Relaxed structures from a DFT study of a Ge vacancy near the interface of SiO2 on Si0.75Ge0.25(001) strained to Si

They can include metastable forms and reference structures, such as a clean host or a free molecule. Learned potentials proposed many of the starting structures, and made any amorphous part.

A periodic cell (Ge19H6O69Si113, charge +2), relaxed in r2SCAN:
207
Lattice="10.8886 0 0 0 10.8886 0 0.5327 0.1803 30.2467" pbc="T T T"
O 2.826 8.215 0.169
O 8.338 2.73 0.261
Si 4.411 4.128 0.626
Si 1.665 7.117 0.584
Si 3.948 9.338 0.625
Si 1.285 1.294 0.71
Si 7.259 1.582 0.752
Si 9.455 3.8 0.834
Si 7.463 7.398 0.775
Si 9.154 9.124 0.752
Si 2.82 5.433 1.844
Si 2.837 0.058 1.974
Si 5.693 2.786 2.05
Si 8.336 5.542 1.978
Si 0.11 8.22 1.969
Si 5.59 8.233 1.955
Si 8.301 10.874 2.1
Si 0.055 2.628 2.186
Si 4.223 1.426 3.324
Si 1.508 4.091 3.322
Si 4.212 6.794 3.251
Si 1.48 9.573 3.341
Si 7.005 4.17 3.394
Si 9.72 6.83 3.383
Si 6.864 9.588 3.42
Si 9.617 1.301 3.524
Si 2.885 2.78 4.713
Ge 5.541 5.469 4.738
Si 2.888 8.19 4.656
Si 8.311 8.213 4.706
Ge 5.519 0.067 4.814
Si 8.316 2.788 4.79
Ge 0.153 5.428 4.783
Ge 0.133 10.84 4.839
Ge 1.523 1.415 6.142
Ge 1.561 6.864 6.142
Ge 6.955 6.86 6.126
Si 4.155 9.526 6.138
Ge 6.943 1.469 6.213
Si 4.204 4.103 6.152
Si 9.661 4.075 6.196
Si 9.619 9.502 6.184
Si 8.29 5.468 7.541
Si 5.571 8.213 7.524
Si 11.016 8.174 7.53
Si 2.853 10.897 7.532
Si 8.299 10.909 7.55
Si 0.134 2.742 7.563
Si 5.544 2.843 7.617
Si 2.905 5.447 7.575
Si 4.202 1.392 8.876
Si 9.633 1.396 8.905
Si 1.512 4.09 8.903
Si 9.664 6.809 8.873
Si 4.221 6.882 8.892
Si 1.491 9.527 8.867
Si 6.923 9.553 8.891
Si 6.942 4.188 8.978
Si 8.238 8.108 10.191
Si 2.881 2.744 10.253
Si 8.279 2.775 10.322
Ge 10.988 5.406 10.272
Si 2.862 8.195 10.299
Ge 10.974 10.846 10.294
Ge 5.522 10.907 10.272
Ge 6.832 6.649 11.504
Si 9.555 9.433 11.63
Ge 1.523 1.351 11.696
Ge 6.892 1.402 11.699
Si 9.662 4.056 11.714
Ge 1.492 6.798 11.662
Si 4.166 9.566 11.686
Si 4.097 3.949 11.869
Si 5.533 8.142 12.912
Si 8.263 5.394 13.035
Si 10.912 8.098 12.997
Si 8.218 10.799 12.975
Si 11.034 2.703 13.055
Si 2.896 5.496 13.091
Si 2.851 10.885 13.14
Si 5.58 2.748 13.203
Si 9.595 1.265 14.247
Si 1.401 9.415 14.312
Si 1.562 4.023 14.403
Si 9.596 6.789 14.449
Si 4.279 6.892 14.402
Si 6.886 9.449 14.371
Si 6.975 4.136 14.534
Si 4.168 1.379 14.571
Si 10.889 10.738 15.59
Si 8.38 2.638 15.698
Si 2.798 8.164 15.702
Ge 11.066 5.406 15.771
Si 8.257 8.188 15.797
Ge 5.769 5.74 15.871
Ge 5.59 10.855 15.861
Si 3.035 2.953 15.956
O 1.064 0.884 16.284
Si 10.087 3.605 16.965
Si 7.29 1.143 17.133
Si 4.199 4.593 17.1
Si 1.791 6.574 17.104
Si 3.953 9.611 17.094
Si 9.407 9.737 17.095
O 2.319 2.604 17.44
Si 0.809 1.986 17.452
Ge 6.939 7.174 17.528
O 2.989 5.583 17.614
O 8.356 10.888 17.63
H 3.034 10.575 17.759
H 9.66 4.023 18.31
O 6.755 2.001 18.403
O 5.003 3.989 18.37
O 1.079 7.208 18.41
O 9.967 8.941 18.405
Si 5.334 8.573 18.63
O 11.183 1.192 18.754
Si 6.31 3.393 19.114
O 7.549 4.452 19.123
O 9.588 6.396 19.18
Si 10.618 7.66 19.176
Si 8.014 5.997 19.399
O 5.922 9.873 19.45
O 4.74 7.536 19.751
Si 10.923 1.237 20.358
O 5.861 3.088 20.611
O 9.334 1.187 20.72
O 11.038 8.138 20.653
O 0.69 2.611 20.858
O 4.637 0.792 21.023
O 7.751 6.304 20.973
Si 5.636 10.418 20.966
O 0.705 10.774 20.96
O 3.269 2.994 21.223
Si 4.555 7.667 21.372
Si 4.712 2.347 21.478
O 1.585 4.976 21.63
Si 10.934 9.441 21.618
O 7.041 10.904 21.564
O 3.031 7.271 21.719
Si 8.597 0.262 21.848
Si 1.787 3.356 21.779
O 4.939 9.194 21.773
O 9.353 9.719 21.857
O 5.52 6.661 22.173
Si 7.012 6.103 22.417
Si 2.325 6.077 22.559
O 6.987 4.545 22.867
O 5.204 2.533 23.007
O 0.789 9.161 23.011
O 8.743 0.974 23.28
O 1.522 2.81 23.272
O 3.475 5.254 23.346
O 7.689 6.968 23.603
O 1.34 6.696 23.671
Si 6.204 3.503 23.843
H 1.963 3.212 24.027
Si 0.656 8.064 24.189
O 10.006 7.749 24.473
Si 8.094 1.213 24.735
O 7.207 2.566 24.69
O 5.343 4.374 24.903
Si 3.921 5.129 24.885
Si 8.574 7.223 24.937
O 7.192 10.804 25.145
O 2.751 4.211 25.545
O 1.337 8.62 25.528
O 4.041 6.584 25.565
O 9.32 1.443 25.765
O 8.719 5.819 25.751
O 7.95 8.366 25.911
O 5.432 8.846 25.952
Si 6.882 9.563 26.148
H 2.808 10.612 26.074
O 0.754 2.708 26.396
Si 4.535 7.679 26.651
Si 2.134 9.45 26.661
Si 2.033 3.584 26.846
Si 10.152 2.253 26.878
O 9.352 3.625 27.236
Si 8.964 5.203 27.226
O 3.241 8.42 27.291
O 3.109 2.637 27.593
O 5.282 4.179 27.664
O 6.929 10.197 27.651
O 1.632 4.807 27.819
O 5.394 6.862 27.772
O 1.095 9.976 27.795
O 10.175 6.049 27.935
O 5.378 1.473 27.977
O 10.352 1.218 28.123
O 7.602 5.387 28.076
Si 4.566 2.842 28.25
Si 6.017 5.475 28.329
Si 6.164 0.256 28.709
Si 0.582 5.56 28.777
Si 11.026 10.793 28.801
O 9.917 9.774 29.43
O 1.38 6.768 29.509
O 5.114 10.227 29.546
H 7.704 7.334 29.592
O 7.232 0.953 29.704
O 4.424 3.131 29.849
O 10.937 4.496 29.869
O 5.761 5.395 29.944
H 2.347 2.433 29.986
O 0.96 0.359 30.123

A periodic cell (Ge19H6O69Si113, charge +2), relaxed in HSE06:
207
Lattice="10.8886 0 0 0 10.8886 0 0.5327 0.1803 30.2467" pbc="T T T"
O 2.84 8.21 0.197
O 8.338 2.737 0.29
Si 4.423 4.138 0.633
Si 1.679 7.114 0.603
Si 3.957 9.337 0.648
Si 1.293 1.29 0.721
Si 7.264 1.584 0.768
Si 7.479 7.405 0.807
Si 9.171 9.132 0.773
Si 9.457 3.802 0.859
Si 2.836 5.437 1.859
Si 2.837 0.051 1.988
Si 8.343 5.545 2.003
Si 0.121 8.217 1.981
Si 5.601 8.238 1.975
Si 5.695 2.788 2.057
Si 8.308 10.878 2.112
Si 0.062 2.624 2.195
Si 4.224 1.428 3.33
Si 1.517 4.09 3.328
Si 4.221 6.798 3.264
Si 7.008 4.168 3.404
Si 9.729 6.834 3.397
Si 1.486 9.568 3.355
Si 6.872 9.597 3.434
Si 9.621 1.304 3.535
Si 2.891 2.781 4.716
Ge 5.545 5.468 4.745
Si 2.898 8.192 4.66
Si 8.32 8.22 4.71
Ge 5.525 0.08 4.823
Si 8.319 2.79 4.795
Ge 0.161 5.425 4.788
Ge 0.137 10.839 4.843
Ge 1.527 1.417 6.145
Ge 1.569 6.868 6.145
Ge 6.964 6.862 6.125
Si 4.158 9.532 6.14
Ge 6.945 1.486 6.23
Si 4.209 4.1 6.156
Si 9.661 4.077 6.202
Si 9.621 9.506 6.19
Si 8.297 5.474 7.543
Si 0.133 8.178 7.525
Si 5.586 8.226 7.513
Si 2.859 10.902 7.531
Si 8.302 10.914 7.549
Si 0.133 2.742 7.562
Si 5.546 2.863 7.635
Si 2.902 5.434 7.571
Si 4.207 1.395 8.873
Si 9.63 1.401 8.904
Si 1.508 4.086 8.902
Si 9.674 6.814 8.864
Si 4.194 6.915 8.853
Si 1.495 9.529 8.859
Si 6.931 9.559 8.889
Si 6.941 4.222 9.005
Si 2.869 2.729 10.243
Si 8.247 8.11 10.175
Si 8.278 2.779 10.321
Ge 10.985 5.405 10.266
Si 2.856 8.2 10.299
Ge 10.969 10.841 10.285
Ge 5.525 10.907 10.266
Ge 6.844 6.628 11.46
Si 9.555 9.428 11.62
Ge 1.521 1.336 11.688
Ge 6.893 1.399 11.696
Si 9.667 4.048 11.708
Ge 1.488 6.795 11.657
Si 4.168 9.564 11.676
Si 4.06 3.909 11.887
Si 5.531 8.12 12.878
Si 11.034 2.692 13.04
Si 8.261 5.383 13.014
Si 10.909 8.1 12.989
Si 8.219 10.789 12.965
Si 2.896 5.497 13.082
Si 2.852 10.873 13.131
Si 5.575 2.735 13.203
Si 9.6 1.255 14.231
Si 1.402 9.411 14.306
Si 6.878 9.43 14.341
Si 1.564 4.008 14.38
Si 9.586 6.783 14.424
Si 4.284 6.886 14.385
Si 6.971 4.133 14.516
Si 4.162 1.365 14.563
Si 10.885 10.733 15.58
Si 8.375 2.628 15.666
Ge 11.065 5.399 15.731
Si 2.801 8.153 15.685
Si 8.242 8.176 15.775
Ge 5.588 10.835 15.841
Si 3.026 2.942 15.939
Ge 5.77 5.738 15.857
O 1.05 0.866 16.299
Si 10.08 3.603 16.923
Si 7.286 1.137 17.104
Si 4.192 4.584 17.073
Si 1.785 6.561 17.076
Si 3.956 9.594 17.084
Si 9.392 9.726 17.061
Si 0.797 1.991 17.441
O 2.306 2.603 17.416
Ge 6.936 7.167 17.52
O 2.982 5.572 17.583
O 8.352 10.883 17.594
H 3.034 10.561 17.734
O 5.005 3.983 18.336
H 9.637 4.042 18.256
O 6.754 2.005 18.366
O 1.063 7.194 18.373
O 9.953 8.919 18.359
Si 5.33 8.566 18.631
O 11.168 1.24 18.762
Si 6.304 3.388 19.088
O 7.542 4.446 19.109
Si 10.611 7.656 19.146
O 9.582 6.393 19.177
Si 8.013 5.986 19.394
O 5.91 9.87 19.442
O 4.752 7.533 19.76
Si 10.917 1.259 20.364
O 5.842 3.081 20.578
O 11.043 8.159 20.608
O 9.333 1.206 20.734
O 0.685 2.623 20.88
O 0.7 10.788 20.941
O 4.635 0.79 21.012
O 7.749 6.286 20.966
Si 5.634 10.419 20.956
O 3.262 2.988 21.231
Si 4.569 7.671 21.378
Si 4.708 2.343 21.463
O 7.042 10.904 21.542
Si 10.931 9.45 21.584
O 1.594 4.979 21.65
O 3.049 7.266 21.723
Si 8.594 0.26 21.84
Si 1.788 3.36 21.796
O 4.939 9.201 21.769
O 9.351 9.72 21.821
O 5.545 6.689 22.189
Si 7.029 6.105 22.42
Si 2.334 6.086 22.569
O 6.977 4.551 22.873
O 5.215 2.529 22.984
O 0.778 9.165 22.977
O 8.734 0.939 23.286
O 1.526 2.814 23.286
O 3.477 5.267 23.363
O 7.739 6.955 23.596
O 1.346 6.72 23.668
Si 6.199 3.495 23.835
H 1.953 3.224 24.042
Si 0.667 8.092 24.176
O 10.027 7.778 24.5
Si 8.096 1.211 24.736
O 7.208 2.558 24.669
O 5.328 4.341 24.902
Si 3.924 5.124 24.897
Si 8.597 7.233 24.942
O 7.195 10.814 25.175
O 1.37 8.679 25.487
O 2.742 4.228 25.561
O 4.073 6.574 25.575
O 9.328 1.466 25.75
O 8.75 5.837 25.764
O 7.947 8.372 25.901
O 5.437 8.846 25.976
H 2.842 10.636 26.122
Si 6.885 9.566 26.164
O 0.764 2.707 26.413
Si 4.541 7.674 26.663
Si 2.148 9.463 26.662
Si 10.158 2.256 26.876
Si 2.039 3.586 26.861
O 9.364 3.631 27.237
Si 8.981 5.21 27.235
O 3.235 8.407 27.281
O 3.128 2.649 27.596
O 5.312 4.174 27.677
O 6.927 10.195 27.67
O 1.634 4.793 27.847
O 5.392 6.857 27.788
O 1.09 9.966 27.79
O 5.381 1.473 28.007
O 10.189 6.044 27.955
O 10.346 1.202 28.105
O 7.615 5.401 28.074
Si 4.579 2.849 28.263
Si 6.033 5.476 28.338
Si 6.17 0.256 28.732
Si 0.591 5.555 28.802
Si 11.032 10.792 28.797
O 1.398 6.754 29.533
O 9.936 9.778 29.452
H 7.723 7.332 29.626
O 5.13 10.23 29.578
O 7.239 0.956 29.722
O 4.423 3.153 29.855
O 10.936 4.506 29.9
H 2.389 2.435 30.025
O 5.782 5.394 29.952
O 0.977 0.38 30.102

A periodic cell (Ge19H6O69Si113, charge +1, net moment 1 μB), relaxed in HSE06:
207
Lattice="10.8886 0 0 0 10.8886 0 0.5327 0.1803 30.2467" pbc="T T T"
O 2.842 8.217 0.202
O 8.339 2.744 0.296
Si 4.428 4.143 0.647
Si 1.682 7.119 0.617
Si 1.298 1.304 0.736
Si 3.959 9.344 0.663
Si 7.266 1.591 0.783
Si 7.482 7.42 0.823
Si 9.178 9.143 0.789
Si 9.456 3.81 0.872
Si 2.84 5.443 1.872
Si 2.84 0.061 2.001
Si 8.344 5.555 2.014
Si 0.125 8.223 1.994
Si 5.605 8.253 1.994
Si 5.699 2.796 2.072
Si 8.311 10.888 2.127
Si 0.06 2.631 2.209
Si 4.227 1.438 3.346
Si 1.521 4.098 3.344
Si 4.229 6.805 3.276
Si 7.011 4.178 3.419
Si 9.73 6.841 3.409
Si 1.49 9.576 3.367
Si 6.874 9.614 3.456
Si 9.621 1.315 3.554
Si 2.896 2.789 4.737
Si 2.906 8.201 4.669
Si 8.322 8.228 4.724
Ge 5.536 0.108 4.85
Si 8.321 2.801 4.814
Ge 0.159 5.432 4.803
Ge 5.549 5.477 4.762
Ge 0.141 10.848 4.855
Ge 1.573 6.879 6.15
Ge 6.973 6.865 6.144
Si 4.163 9.547 6.148
Ge 1.528 1.424 6.163
Si 4.219 4.107 6.179
Si 9.658 4.09 6.225
Si 9.622 9.518 6.202
Ge 6.94 1.527 6.272
Si 0.143 8.19 7.529
Si 5.592 8.24 7.518
Si 2.871 10.913 7.545
Si 11.02 2.748 7.576
Si 2.889 5.43 7.577
Si 8.296 5.478 7.575
Si 8.301 10.927 7.558
Si 5.562 2.915 7.698
Si 4.154 6.951 8.827
Si 4.204 1.419 8.888
Si 9.622 1.413 8.919
Si 1.518 4.07 8.922
Si 9.693 6.825 8.866
Si 1.494 9.545 8.869
Si 6.939 9.567 8.899
Si 6.914 4.336 9.121
Si 8.269 8.118 10.177
Si 2.887 2.739 10.284
Si 8.269 2.79 10.335
Ge 10.994 5.405 10.27
Si 2.841 8.202 10.317
Ge 5.529 10.919 10.268
Ge 10.967 10.852 10.303
Ge 6.858 6.554 11.348
Si 9.564 9.425 11.622
Ge 1.537 1.339 11.674
Ge 6.887 1.408 11.716
Si 9.681 4.037 11.715
Si 4.242 4.053 11.674
Ge 1.506 6.766 11.682
Si 4.181 9.557 11.673
Si 5.542 8.063 12.824
Si 11.045 2.674 13.045
Si 2.923 5.399 13.042
Si 8.26 5.378 12.996
Si 10.915 8.085 12.988
Si 8.215 10.777 12.959
Si 2.855 10.868 13.127
Si 5.514 2.758 13.156
Si 9.596 1.245 14.224
Si 4.267 6.846 14.33
Si 1.407 9.403 14.297
Si 6.862 9.399 14.305
Si 1.56 4.013 14.377
Si 9.579 6.77 14.416
Si 4.167 1.374 14.544
Si 6.952 4.11 14.473
Si 8.361 2.622 15.645
Si 10.88 10.717 15.57
Ge 11.05 5.381 15.724
Si 2.808 8.125 15.654
Ge 5.756 5.717 15.822
Si 8.228 8.165 15.757
Ge 5.577 10.816 15.808
Si 3.012 2.929 15.932
O 1.034 0.842 16.314
Si 10.058 3.595 16.916
Si 9.376 9.714 17.04
Si 7.274 1.124 17.075
Si 4.181 4.573 17.053
Si 1.777 6.546 17.053
Si 3.957 9.57 17.058
Si 0.78 1.988 17.431
O 2.291 2.592 17.415
Ge 6.919 7.147 17.494
O 2.974 5.563 17.577
O 8.346 10.879 17.583
H 3.029 10.53 17.71
O 6.739 1.995 18.343
O 4.995 3.986 18.329
H 9.611 4.003 18.257
O 9.937 8.913 18.349
O 1.059 7.194 18.355
Si 5.324 8.55 18.611
O 11.157 1.252 18.768
Si 6.294 3.377 19.065
O 7.532 4.435 19.113
Si 10.603 7.647 19.12
O 9.576 6.383 19.165
Si 8.002 5.981 19.37
O 5.905 9.85 19.44
O 4.745 7.523 19.754
Si 10.906 1.252 20.362
O 5.836 3.061 20.56
O 11.033 8.146 20.591
O 9.322 1.197 20.739
O 0.673 2.606 20.911
Si 5.626 10.403 20.946
O 0.686 10.776 20.933
O 4.627 0.775 21.014
O 7.746 6.285 20.952
O 3.258 2.977 21.233
Si 4.707 2.331 21.45
Si 4.565 7.661 21.367
O 7.031 10.89 21.547
Si 10.92 9.434 21.564
O 1.588 4.962 21.666
O 3.046 7.252 21.722
Si 8.584 0.243 21.836
Si 1.787 3.344 21.807
O 4.93 9.19 21.768
O 9.341 9.703 21.812
O 5.542 6.681 22.186
Si 7.029 6.103 22.402
Si 2.332 6.076 22.572
O 6.979 4.549 22.862
O 5.218 2.525 22.972
O 0.768 9.151 22.96
O 8.733 0.914 23.287
O 1.546 2.801 23.303
O 3.476 5.261 23.369
O 7.738 6.949 23.588
O 1.347 6.715 23.672
Si 6.202 3.491 23.82
H 1.978 3.221 24.05
Si 0.663 8.089 24.167
O 10.024 7.775 24.499
Si 8.099 1.208 24.732
O 7.214 2.557 24.654
O 5.334 4.333 24.895
Si 3.932 5.121 24.899
Si 8.591 7.232 24.935
O 7.193 10.82 25.188
O 1.365 8.687 25.474
O 2.752 4.23 25.573
O 4.088 6.572 25.572
O 9.333 1.473 25.743
O 8.747 5.841 25.765
O 7.941 8.373 25.893
O 5.434 8.853 25.989
H 2.845 10.632 26.123
Si 6.884 9.57 26.174
O 0.768 2.714 26.42
Si 4.541 7.673 26.667
Si 2.141 9.462 26.657
Si 10.159 2.26 26.875
Si 2.044 3.591 26.872
O 9.363 3.635 27.232
Si 8.983 5.215 27.236
O 3.225 8.398 27.273
O 3.132 2.653 27.607
O 5.318 4.175 27.68
O 6.931 10.197 27.679
O 5.39 6.858 27.793
O 1.083 9.967 27.781
O 1.636 4.799 27.854
O 5.384 1.474 28.013
O 10.195 6.047 27.952
O 10.344 1.204 28.101
O 7.617 5.409 28.074
Si 4.586 2.852 28.273
Si 6.035 5.479 28.346
Si 6.174 0.259 28.744
Si 0.592 5.56 28.812
Si 11.039 10.8 28.801
O 1.399 6.759 29.542
O 9.947 9.791 29.465
H 7.722 7.353 29.641
O 5.131 10.232 29.584
O 7.241 0.963 29.731
O 4.433 3.159 29.861
O 10.929 4.508 29.9
O 5.786 5.397 29.957
O 1.002 0.4 30.084
H 2.396 2.462 30.054

A periodic cell (Ge19H6O69Si113, net moment 2 μB), relaxed in HSE06:
207
Lattice="10.8886 0 0 0 10.8886 0 0.5327 0.1803 30.2467" pbc="T T T"
O 2.83 8.195 0.184
O 8.319 2.728 0.279
Si 1.67 7.102 0.618
Si 1.287 1.282 0.733
Si 4.413 4.13 0.652
Si 3.944 9.321 0.656
Si 7.249 1.576 0.781
Si 7.468 7.395 0.808
Si 9.161 9.123 0.779
Si 9.439 3.79 0.863
Si 2.822 5.425 1.872
Si 2.824 0.034 1.993
Si 8.33 5.535 2.004
Si 0.11 8.206 1.987
Si 5.59 8.222 1.978
Si 5.681 2.775 2.071
Si 8.295 10.868 2.116
Si 0.043 2.611 2.196
Si 4.211 1.407 3.339
Si 1.494 4.077 3.336
Si 4.211 6.786 3.278
Si 6.998 4.158 3.414
Si 9.716 6.819 3.399
Si 1.475 9.554 3.367
Si 6.859 9.581 3.435
Si 9.61 1.292 3.545
Si 2.865 2.757 4.715
Si 2.88 8.177 4.674
Si 8.314 8.212 4.713
Ge 5.511 0.052 4.829
Si 8.308 2.774 4.805
Ge 0.14 5.417 4.799
Ge 5.536 5.456 4.76
Ge 0.125 10.827 4.855
Si 4.178 4.074 6.147
Ge 6.961 6.864 6.132
Ge 1.512 1.4 6.168
Ge 6.929 1.458 6.228
Si 9.638 4.073 6.22
Ge 1.556 6.842 6.158
Si 4.157 9.502 6.159
Si 9.614 9.494 6.209
Si 5.558 8.18 7.537
Si 11.011 8.157 7.542
Si 2.851 10.875 7.544
Si 11.007 2.74 7.578
Si 5.527 2.83 7.606
Si 2.904 5.436 7.565
Si 8.254 5.455 7.563
Si 8.288 10.902 7.566
Si 4.185 1.391 8.876
Si 9.593 1.421 8.925
Si 1.527 4.07 8.903
Si 4.38 6.681 8.919
Si 9.65 6.799 8.881
Si 1.519 9.48 8.886
Si 6.921 9.529 8.897
Si 6.754 4.31 8.998
Si 8.257 8.117 10.218
Si 2.913 2.761 10.277
Si 8.193 2.85 10.306
Ge 11.002 5.403 10.264
Si 2.944 8.105 10.267
Ge 5.527 10.908 10.262
Ge 10.989 10.855 10.293
Si 4.303 4.099 11.639
Ge 6.871 6.671 11.553
Si 9.58 9.442 11.62
Ge 1.549 1.366 11.661
Ge 6.884 1.416 11.704
Si 9.649 4.065 11.696
Ge 1.532 6.776 11.663
Si 4.177 9.542 11.664
Si 5.562 8.168 12.924
Si 11.04 2.705 13.018
Si 2.954 5.416 13.025
Si 10.94 8.098 12.98
Si 8.232 10.805 12.959
Si 5.527 2.782 13.148
Si 8.303 5.423 13.052
Si 2.863 10.883 13.109
Si 9.614 1.274 14.22
Si 4.272 6.877 14.346
Si 1.421 9.422 14.294
Si 1.575 4.037 14.356
Si 9.63 6.792 14.449
Si 6.88 9.479 14.366
Si 4.18 1.397 14.535
Si 6.976 4.123 14.479
Si 10.893 10.738 15.563
Si 8.376 2.637 15.657
Ge 11.096 5.401 15.742
Si 2.81 8.146 15.673
Ge 5.77 5.731 15.819
Si 8.255 8.193 15.77
Si 3.018 2.952 15.914
Ge 5.587 10.881 15.851
O 1.052 0.854 16.318
Si 10.078 3.616 16.918
Si 4.2 4.585 17.048
Si 9.4 9.735 17.048
Si 7.299 1.148 17.104
Si 1.807 6.557 17.078
Si 3.965 9.598 17.066
Si 0.797 2.006 17.425
O 2.305 2.615 17.407
Ge 6.93 7.166 17.488
O 3.014 5.585 17.605
O 8.367 10.893 17.605
H 3.039 10.536 17.755
O 5.015 3.973 18.316
H 9.638 4.02 18.264
O 6.794 2.009 18.395
O 1.085 7.192 18.389
O 9.981 8.941 18.36
Si 5.336 8.563 18.603
O 11.183 1.267 18.77
Si 6.314 3.397 19.073
O 7.543 4.462 19.129
Si 10.624 7.664 19.128
O 9.584 6.412 19.18
Si 8.007 6.012 19.369
O 5.923 9.858 19.445
O 4.756 7.54 19.757
Si 10.912 1.267 20.356
O 5.836 3.098 20.57
O 11.046 8.159 20.608
O 9.326 1.208 20.733
O 0.665 2.622 20.918
Si 5.632 10.418 20.94
O 0.69 10.795 20.945
O 4.636 0.794 21.003
O 7.749 6.308 20.958
O 3.254 2.984 21.23
Si 4.709 2.349 21.442
Si 4.572 7.68 21.364
Si 10.923 9.45 21.569
O 7.032 10.907 21.553
O 1.593 4.978 21.656
O 3.053 7.27 21.724
Si 8.587 0.257 21.829
Si 1.787 3.359 21.803
O 4.931 9.21 21.77
O 9.342 9.717 21.812
O 5.543 6.701 22.193
Si 7.03 6.118 22.401
Si 2.336 6.091 22.563
O 6.977 4.564 22.867
O 5.211 2.537 22.97
O 0.761 9.171 22.973
O 8.735 0.928 23.283
O 1.546 2.825 23.303
O 3.474 5.271 23.366
O 7.739 6.961 23.591
O 1.344 6.725 23.66
Si 6.198 3.501 23.817
H 1.98 3.246 24.049
Si 0.664 8.097 24.168
O 10.028 7.775 24.509
O 7.207 2.56 24.65
Si 8.09 1.21 24.726
O 5.327 4.339 24.895
Si 3.923 5.123 24.897
Si 8.591 7.236 24.938
O 7.183 10.819 25.174
O 1.377 8.683 25.473
O 2.742 4.227 25.562
O 4.072 6.571 25.576
O 9.321 1.466 25.741
O 8.739 5.841 25.763
O 7.943 8.38 25.894
O 5.433 8.842 25.979
H 2.842 10.633 26.13
Si 6.877 9.57 26.167
O 0.759 2.705 26.408
Si 4.538 7.669 26.668
Si 2.141 9.461 26.662
Si 10.151 2.252 26.872
Si 2.032 3.585 26.863
O 9.356 3.628 27.22
Si 8.973 5.208 27.234
O 3.228 8.402 27.277
O 3.121 2.646 27.592
O 5.303 4.167 27.673
O 6.917 10.199 27.668
O 1.62 4.793 27.84
O 5.387 6.848 27.788
O 1.071 9.96 27.773
O 10.184 6.04 27.947
O 5.364 1.464 28.006
O 10.336 1.193 28.093
O 7.604 5.391 28.064
Si 4.571 2.844 28.271
Si 6.024 5.465 28.347
Si 6.155 0.25 28.743
Si 0.578 5.546 28.811
Si 11.022 10.786 28.8
O 9.929 9.774 29.449
O 1.387 6.741 29.537
H 7.719 7.335 29.621
O 5.114 10.213 29.57
O 7.223 0.954 29.722
O 4.415 3.152 29.854
O 10.91 4.483 29.881
H 2.383 2.431 30.039
O 5.774 5.381 29.953
O 0.984 0.382 30.079
